Relaxed structures from a DFT study of Sn on Si's site at the 90° Shockley partial in Si (Fd-3m)

They can include metastable forms and reference structures, such as a clean host or a free molecule. Learned potentials proposed many of the starting structures, and made any amorphous part.

The defect in the dipole's cell (Si575Sn, charge -2, net moment 2 μB), relaxed in r2SCAN:
576
Lattice="18.8433 -18.9121 -0.0004 21.0148 18.9121 -0.0003 0 0 15.3992" pbc="T T T"
Si 23.082 -12.992 0.046
Si 18.672 -12.202 0.042
Si 25.254 -12.157 0.035
Si 11.94 -9.832 0.037
Si 18.634 -9.842 -0.001
Si 14.175 -9.037 0.003
Si 26.256 9.062 0.003
Si 28.495 9.86 0.037
Si 15.163 12.168 0.032
Si 21.751 12.214 0.039
Si 17.336 13.002 0.041
Si 21.008 -16.153 0.104
Si 16.561 -15.349 0.094
Si 16.458 -12.989 0.052
Si 7.477 -6.654 0.056
Si 9.706 -5.785 0.051
Si 9.697 -3.369 0.07
Si 31.768 -2.878 0.12
Si 5.066 -2.749 0.112
Si 35.367 2.759 0.11
Si 8.646 2.895 0.129
Si 30.906 3.438 0.086
Si 4.34 3.568 0.104
Si 30.75 5.829 0.054
Si 32.971 6.69 0.057
Si 23.967 13.002 0.051
Si 17.236 15.355 0.097
Si 23.868 15.36 0.095
Si 19.413 16.162 0.101
Si 37.945 -0.392 0.185
Si 2.48 0.402 0.193
Si 35.69 0.403 0.248
Si 4.735 -0.394 0.259
Si 31.315 -0.597 0.518
Si 9.092 0.616 0.53
Si 11.361 0.623 1.429
Si 29.055 -0.645 1.453
Si 15.747 -0.397 1.69
Si 18.004 0.396 1.749
Si 24.664 0.41 1.699
Si 26.361 -5.922 1.841
Si 26.423 -3.584 1.802
Si 13.15 -3.473 1.825
Si 19.891 -3.538 1.823
Si 28.647 -2.921 1.797
Si 15.447 -2.74 1.817
Si 22.124 -2.73 1.812
Si 22.404 -0.38 1.753
Si 18.288 2.744 1.809
Si 24.936 2.761 1.841
Si 11.777 2.907 1.781
Si 13.992 3.592 1.798
Si 20.521 3.554 1.822
Si 14.054 5.931 1.838
Si 15.295 -9.835 1.933
Si 21.942 -9.843 1.917
Si 28.516 -9.798 1.861
Si 17.524 -9.051 1.919
Si 24.137 -9.035 1.905
Si 30.732 -6.789 1.857
Si 17.554 -6.689 1.875
Si 24.155 -6.691 1.862
Si 13.084 -5.852 1.881
Si 19.784 -5.897 1.865
Si 20.633 5.913 1.863
Si 27.325 5.905 1.908
Si 16.26 6.702 1.859
Si 22.864 6.707 1.876
Si 9.684 6.797 1.857
Si 16.28 9.046 1.902
Si 22.898 9.069 1.918
Si 11.9 9.807 1.86
Si 18.476 9.855 1.914
Si 25.13 9.854 1.932
Si 17.699 -16.142 2.027
Si 19.894 -15.35 2.021
Si 13.102 -13.01 1.99
Si 19.787 -12.994 1.974
Si 15.325 -12.204 1.973
Si 21.983 -12.197 1.964
Si 10.815 -9.02 1.964
Si 10.828 -6.617 1.965
Si 32.91 -5.978 1.961
Si 6.32 -5.884 1.986
Si 32.848 -3.646 2.032
Si 6.246 -3.513 2.024
Si 34.981 -2.758 2.032
Si 8.467 -2.647 2.032
Si 5.437 2.767 2.039
Si 27.193 3.55 1.962
Si 34.22 3.531 2.04
Si 7.565 3.659 2.041
Si 7.506 5.991 1.966
Si 29.6 6.633 1.968
Si 29.612 9.037 1.964
Si 18.437 12.209 1.959
Si 25.106 12.223 1.97
Si 20.635 13.004 1.97
Si 20.53 15.36 2.018
Si 22.728 16.152 2.028
Si 1.409 -0.4 2.111
Si 39.016 0.409 2.106
Si 32.016 2.667 2.062
Si 34.624 -0.409 2.196
Si 5.803 0.419 2.208
Si 8.084 -0.31 2.39
Si 32.345 0.317 2.377
Si 12.38 -0.305 3.424
Si 28.027 0.318 3.426
Si 25.737 -0.389 3.603
Si 14.672 0.403 3.591
Si 29.648 -3.761 3.743
Si 16.547 -3.539 3.748
Si 23.193 -3.524 3.74
Si 18.805 -2.748 3.744
Si 25.414 -2.734 3.718
Si 12.027 -2.646 3.742
Si 19.079 -0.398 3.682
Si 21.327 0.415 3.684
Si 15.001 2.746 3.714
Si 17.222 3.539 3.737
Si 10.772 3.755 3.731
Si 18.637 -9.839 3.849
Si 25.221 -9.824 3.834
Si 20.85 -9.044 3.837
Si 27.417 -9.049 3.789
Si 14.195 -6.667 3.81
Si 20.877 -6.686 3.794
Si 27.417 -6.729 3.77
Si 29.64 -6.063 3.776
Si 16.447 -5.9 3.795
Si 23.09 -5.881 3.783
Si 28.389 2.661 3.781
Si 21.591 2.765 3.753
Si 23.841 3.557 3.764
Si 17.327 5.895 3.779
Si 23.969 5.921 3.798
Si 10.778 6.06 3.769
Si 12.998 6.737 3.767
Si 19.54 6.702 3.792
Si 26.216 6.711 3.828
Si 12.999 9.058 3.787
Si 19.571 9.06 3.834
Si 15.196 9.835 3.831
Si 21.785 9.855 3.847
Si 16.462 -12.987 3.904
Si 23.082 -12.992 3.896
Si 18.675 -12.199 3.893
Si 25.254 -12.158 3.885
Si 11.93 -9.847 3.888
Si 14.167 -9.047 3.853
Si 7.478 -6.651 3.906
Si 9.707 -5.783 3.901
Si 9.698 -3.368 3.92
Si 30.729 3.384 3.921
Si 30.721 5.799 3.904
Si 32.952 6.666 3.907
Si 26.251 9.081 3.863
Si 28.495 9.864 3.888
Si 15.163 12.169 3.88
Si 21.751 12.215 3.889
Si 17.336 13.003 3.89
Si 23.967 13.001 3.9
Si 17.236 15.354 3.947
Si 23.868 15.36 3.945
Si 21.008 -16.153 3.955
Si 16.572 -15.346 3.951
Si 31.77 -2.882 3.971
Si 5.066 -2.749 3.962
Si 37.947 -0.393 4.036
Si 2.481 0.402 4.042
Si 35.383 2.76 3.971
Si 8.646 2.895 3.978
Si 4.34 3.568 3.954
Si 19.414 16.161 3.951
Si 4.736 -0.394 4.108
Si 35.693 0.401 4.099
Si 31.323 -0.6 4.363
Si 9.092 0.617 4.38
Si 29.054 -0.604 5.284
Si 11.361 0.623 5.279
Si 15.746 -0.398 5.54
Si 24.661 0.413 5.549
Si 28.642 -2.891 5.631
Si 22.404 -0.378 5.602
Si 18.003 0.395 5.6
Si 11.775 2.907 5.63
Si 13.991 3.591 5.646
Si 28.517 -9.799 5.711
Si 30.735 -6.794 5.71
Si 17.553 -6.691 5.724
Si 24.157 -6.688 5.712
Si 13.082 -5.854 5.731
Si 19.784 -5.896 5.714
Si 26.363 -5.918 5.69
Si 26.426 -3.578 5.65
Si 13.149 -3.475 5.675
Si 19.893 -3.538 5.673
Si 15.445 -2.741 5.667
Si 22.126 -2.728 5.661
Si 18.282 2.744 5.662
Si 24.966 2.757 5.671
Si 27.269 3.487 5.696
Si 20.51 3.556 5.678
Si 14.054 5.93 5.686
Si 20.631 5.914 5.714
Si 27.338 5.87 5.734
Si 16.26 6.702 5.708
Si 22.863 6.709 5.726
Si 9.685 6.797 5.706
Si 11.902 9.803 5.713
Si 13.093 -13.019 5.837
Si 19.789 -12.993 5.824
Si 15.319 -12.21 5.822
Si 21.984 -12.196 5.814
Si 15.292 -9.839 5.782
Si 21.944 -9.841 5.767
Si 17.522 -9.053 5.769
Si 10.813 -9.024 5.814
Si 24.139 -9.032 5.754
Si 10.827 -6.62 5.814
Si 32.912 -5.98 5.811
Si 6.32 -5.882 5.836
Si 7.506 5.991 5.816
Si 29.596 6.633 5.815
Si 16.279 9.046 5.75
Si 29.61 9.036 5.814
Si 22.897 9.072 5.768
Si 18.475 9.855 5.763
Si 25.126 9.865 5.789
Si 18.437 12.209 5.809
Si 25.104 12.231 5.824
Si 20.635 13.005 5.82
Si 17.704 -16.142 5.881
Si 19.898 -15.349 5.874
Si 32.852 -3.648 5.882
Si 6.247 -3.511 5.874
Si 34.982 -2.757 5.881
Si 8.467 -2.647 5.882
Si 31.958 2.658 5.88
Si 5.438 2.767 5.889
Si 34.182 3.521 5.872
Si 7.567 3.659 5.891
Si 20.53 15.36 5.868
Si 22.728 16.153 5.877
Si 1.411 -0.399 5.961
Si 34.62 -0.408 6.045
Si 39.018 0.409 5.956
Si 5.803 0.419 6.057
Si 8.084 -0.31 6.24
Si 32.337 0.318 6.227
Si 12.378 -0.306 7.273
Si 28.032 0.316 7.28
Si 25.74 -0.386 7.449
Si 14.669 0.404 7.441
Si 19.08 -0.399 7.531
Si 21.328 0.415 7.532
Si 27.419 -9.047 7.638
Si 20.877 -6.686 7.643
Si 27.418 -6.726 7.618
Si 29.638 -6.05 7.619
Si 16.446 -5.901 7.644
Si 23.09 -5.88 7.632
Si 29.644 -3.743 7.58
Si 16.547 -3.54 7.597
Si 23.194 -3.523 7.589
Si 18.804 -2.748 7.593
Si 25.416 -2.731 7.567
Si 12.025 -2.647 7.591
Si 14.995 2.747 7.564
Si 28.392 2.658 7.597
Si 21.607 2.765 7.593
Si 17.214 3.54 7.586
Si 23.864 3.556 7.599
Si 10.773 3.754 7.582
Si 17.325 5.896 7.629
Si 23.972 5.918 7.645
Si 10.779 6.059 7.619
Si 12.999 6.733 7.616
Si 19.537 6.704 7.641
Si 13.002 9.052 7.636
Si 23.083 -12.991 7.745
Si 18.672 -12.201 7.742
Si 25.255 -12.156 7.735
Si 11.927 -9.85 7.737
Si 18.635 -9.84 7.698
Si 25.222 -9.822 7.683
Si 14.165 -9.049 7.702
Si 20.849 -9.044 7.687
Si 14.195 -6.669 7.66
Si 26.225 6.685 7.662
Si 19.568 9.062 7.684
Si 26.255 9.065 7.703
Si 15.197 9.833 7.68
Si 21.783 9.858 7.696
Si 28.494 9.862 7.737
Si 15.165 12.167 7.729
Si 21.75 12.217 7.739
Si 17.337 13.003 7.74
Si 21.014 -16.153 7.804
Si 16.557 -15.349 7.793
Si 16.458 -12.989 7.751
Si 7.477 -6.653 7.756
Si 9.706 -5.785 7.751
Si 9.697 -3.369 7.77
Si 31.772 -2.883 7.82
Si 5.066 -2.749 7.812
Si 35.359 2.758 7.809
Si 8.647 2.895 7.828
Si 30.725 3.379 7.77
Si 4.344 3.568 7.804
Si 30.718 5.796 7.75
Si 32.948 6.663 7.756
Si 23.964 13.009 7.75
Si 17.237 15.355 7.797
Si 23.867 15.364 7.795
Si 19.414 16.162 7.801
Si 37.945 -0.392 7.885
Si 2.482 0.401 7.893
Si 35.69 0.402 7.948
Si 4.737 -0.394 7.959
Si 31.323 -0.603 8.214
Si 9.092 0.616 8.23
Si 29.057 -0.607 9.137
Si 11.361 0.624 9.129
Si 15.745 -0.397 9.389
Si 18.002 0.396 9.447
Si 24.663 0.412 9.395
Si 30.736 -6.797 9.549
Si 26.363 -5.919 9.539
Si 26.426 -3.579 9.499
Si 13.149 -3.475 9.524
Si 19.892 -3.539 9.522
Si 28.643 -2.894 9.479
Si 15.445 -2.741 9.516
Si 22.125 -2.729 9.51
Si 22.404 -0.38 9.451
Si 18.281 2.744 9.505
Si 24.967 2.757 9.517
Si 11.775 2.907 9.482
Si 27.268 3.487 9.51
Si 13.991 3.592 9.499
Si 20.51 3.557 9.514
Si 14.054 5.93 9.538
Si 15.291 -9.84 9.631
Si 21.944 -9.841 9.616
Si 28.517 -9.799 9.559
Si 17.521 -9.054 9.618
Si 24.139 -9.033 9.603
Si 17.553 -6.691 9.573
Si 24.157 -6.688 9.561
Si 13.082 -5.854 9.58
Si 19.783 -5.897 9.563
Si 20.631 5.914 9.56
Si 27.337 5.869 9.582
Si 16.259 6.702 9.559
Si 22.862 6.71 9.572
Si 9.685 6.796 9.556
Si 16.279 9.047 9.602
Si 22.897 9.072 9.615
Si 11.903 9.801 9.557
Si 18.475 9.856 9.614
Si 25.126 9.864 9.626
Si 17.703 -16.142 9.721
Si 19.897 -15.349 9.718
Si 13.092 -13.02 9.685
Si 19.788 -12.993 9.672
Si 15.318 -12.211 9.67
Si 21.984 -12.196 9.663
Si 10.813 -9.024 9.663
Si 10.827 -6.62 9.664
Si 32.912 -5.983 9.659
Si 6.32 -5.883 9.685
Si 32.853 -3.651 9.731
Si 6.247 -3.512 9.724
Si 34.982 -2.758 9.731
Si 8.467 -2.647 9.731
Si 31.956 2.657 9.731
Si 5.438 2.767 9.74
Si 34.18 3.52 9.72
Si 7.566 3.659 9.741
Si 7.506 5.991 9.666
Si 29.595 6.632 9.662
Si 29.61 9.036 9.662
Si 18.436 12.21 9.66
Si 25.105 12.23 9.666
Si 20.635 13.005 9.67
Si 20.53 15.36 9.718
Si 22.728 16.153 9.728
Si 1.409 -0.399 9.811
Si 39.016 0.409 9.806
Si 34.62 -0.408 9.895
Si 5.803 0.419 9.908
Si 8.085 -0.31 10.09
Si 32.337 0.317 10.077
Si 12.38 -0.305 11.123
Si 28.029 0.313 11.126
Si 25.736 -0.391 11.297
Si 14.671 0.403 11.291
Si 29.651 -3.768 11.416
Si 16.547 -3.54 11.447
Si 23.191 -3.525 11.438
Si 18.803 -2.748 11.442
Si 25.412 -2.735 11.414
Si 12.027 -2.646 11.441
Si 19.077 -0.399 11.379
Si 21.323 0.415 11.379
Si 15.001 2.746 11.415
Si 28.39 2.661 11.412
Si 21.59 2.765 11.433
Si 17.222 3.539 11.437
Si 23.84 3.558 11.432
Si 10.772 3.755 11.432
Si 18.636 -9.84 11.547
Si 25.22 -9.824 11.533
Si 27.417 -9.05 11.487
Si 20.849 -9.045 11.536
Si 14.195 -6.668 11.509
Si 20.876 -6.687 11.492
Si 27.418 -6.73 11.466
Si 29.642 -6.068 11.461
Si 16.446 -5.901 11.493
Si 23.089 -5.882 11.481
Si 17.326 5.895 11.479
Si 23.969 5.921 11.491
Si 10.778 6.06 11.469
Si 12.998 6.737 11.467
Si 19.54 6.702 11.491
Si 26.217 6.708 11.498
Si 12.999 9.057 11.487
Si 19.57 9.06 11.533
Si 26.25 9.08 11.544
Si 15.196 9.834 11.531
Si 21.785 9.855 11.546
Si 16.569 -15.347 11.637
Si 16.46 -12.988 11.599
Si 23.082 -12.992 11.595
Si 18.673 -12.2 11.591
Si 25.254 -12.158 11.584
Si 11.929 -9.848 11.586
Si 14.166 -9.047 11.552
Si 7.478 -6.652 11.605
Si 9.706 -5.784 11.6
Si 9.698 -3.369 11.62
Si 35.379 2.759 11.646
Si 30.725 3.384 11.621
Si 30.72 5.798 11.598
Si 32.951 6.665 11.604
Si 28.495 9.863 11.586
Si 15.163 12.168 11.581
Si 21.751 12.215 11.589
Si 17.336 13.003 11.591
Si 23.967 13.001 11.6
Si 17.236 15.355 11.647
Si 23.868 15.359 11.645
Si 21.008 -16.153 11.654
Si 31.772 -2.89 11.668
Si 5.066 -2.749 11.662
Si 37.944 -0.393 11.736
Si 2.48 0.402 11.742
Si 8.646 2.895 11.679
Si 4.34 3.567 11.653
Si 19.413 16.161 11.651
Si 4.735 -0.394 11.808
Si 35.69 0.401 11.798
Si 31.326 -0.611 12.062
Si 9.092 0.617 12.08
Si 29.054 -0.664 12.956
Si 11.361 0.623 12.978
Si 15.746 -0.398 13.24
Si 24.657 0.409 13.241
Si 27.192 3.538 13.25
Si 26.417 -3.59 13.346
Si 28.64 -2.936 13.311
Si 22.4 -0.379 13.298
Si 18.005 0.396 13.299
Si 24.932 2.759 13.345
Si 11.776 2.907 13.331
Si 13.992 3.592 13.347
Si 28.516 -9.798 13.41
Si 30.732 -6.79 13.405
Si 17.553 -6.69 13.423
Si 24.153 -6.694 13.41
Si 13.083 -5.853 13.43
Si 19.783 -5.897 13.412
Si 26.359 -5.927 13.388
Si 13.149 -3.474 13.374
Si 19.891 -3.538 13.371
Si 15.445 -2.741 13.366
Si 22.123 -2.73 13.359
Si 18.288 2.744 13.359
Si 20.52 3.555 13.372
Si 14.054 5.931 13.387
Si 20.633 5.913 13.412
Si 27.326 5.895 13.411
Si 16.26 6.702 13.409
Si 22.864 6.708 13.422
Si 9.684 6.797 13.406
Si 11.901 9.806 13.411
Si 13.098 -13.014 13.533
Si 19.786 -12.994 13.523
Si 15.323 -12.206 13.519
Si 21.983 -12.198 13.513
Si 15.294 -9.836 13.481
Si 21.941 -9.844 13.466
Si 17.524 -9.052 13.467
Si 10.814 -9.022 13.512
Si 24.136 -9.037 13.453
Si 10.827 -6.619 13.513
Si 32.911 -5.98 13.512
Si 6.32 -5.884 13.536
Si 7.505 5.991 13.516
Si 29.599 6.628 13.512
Si 16.279 9.046 13.451
Si 29.61 9.033 13.513
Si 22.898 9.069 13.466
Si 18.476 9.855 13.464
Si 25.13 9.855 13.482
Si 18.437 12.209 13.509
Si 25.106 12.224 13.52
Si 20.635 13.004 13.52
Si 17.698 -16.142 13.575
Si 19.894 -15.35 13.57
Si 32.85 -3.649 13.584
Si 6.246 -3.512 13.574
Si 34.981 -2.757 13.582
Si 8.467 -2.647 13.581
Si 32.006 2.663 13.559
Si 5.436 2.767 13.589
Si 34.213 3.525 13.555
Si 7.565 3.659 13.591
Si 20.53 15.36 13.568
Si 22.728 16.152 13.577
Si 1.409 -0.4 13.66
Si 34.617 -0.408 13.746
Si 39.016 0.409 13.655
Si 5.802 0.419 13.757
Si 8.084 -0.31 13.94
Si 32.334 0.319 13.927
Si 12.379 -0.306 14.972
Si 28.009 0.14 14.957
Si 25.708 -0.422 15.145
Si 14.671 0.404 15.14
Si 19.081 -0.398 15.231
Si 21.331 0.415 15.232
Si 27.417 -9.048 15.338
Si 20.871 -6.692 15.343
Si 27.417 -6.727 15.319
Si 29.638 -6.053 15.319
Si 16.45 -5.897 15.343
Si 23.083 -5.891 15.331
Si 29.643 -3.748 15.28
Si 16.549 -3.537 15.297
Si 23.179 -3.538 15.288
Si 25.397 -2.758 15.266
Si 18.806 -2.747 15.293
Si 12.026 -2.647 15.291
Si 15 2.747 15.264
Sn 28.426 2.651 15.305
Si 21.61 2.765 15.293
Si 17.222 3.539 15.287
Si 23.867 3.559 15.299
Si 10.773 3.755 15.281
Si 17.327 5.895 15.329
Si 23.969 5.919 15.344
Si 10.778 6.06 15.319
Si 12.998 6.737 15.317
Si 19.54 6.701 15.341
Si 12.999 9.057 15.337
Si 25.221 -9.823 15.383
Si 20.847 -9.049 15.386
Si 14.2 -6.661 15.359
Si 26.223 6.682 15.36
Si 19.571 9.06 15.383
Si 15.196 9.834 15.381
Si 21.786 9.855 15.396
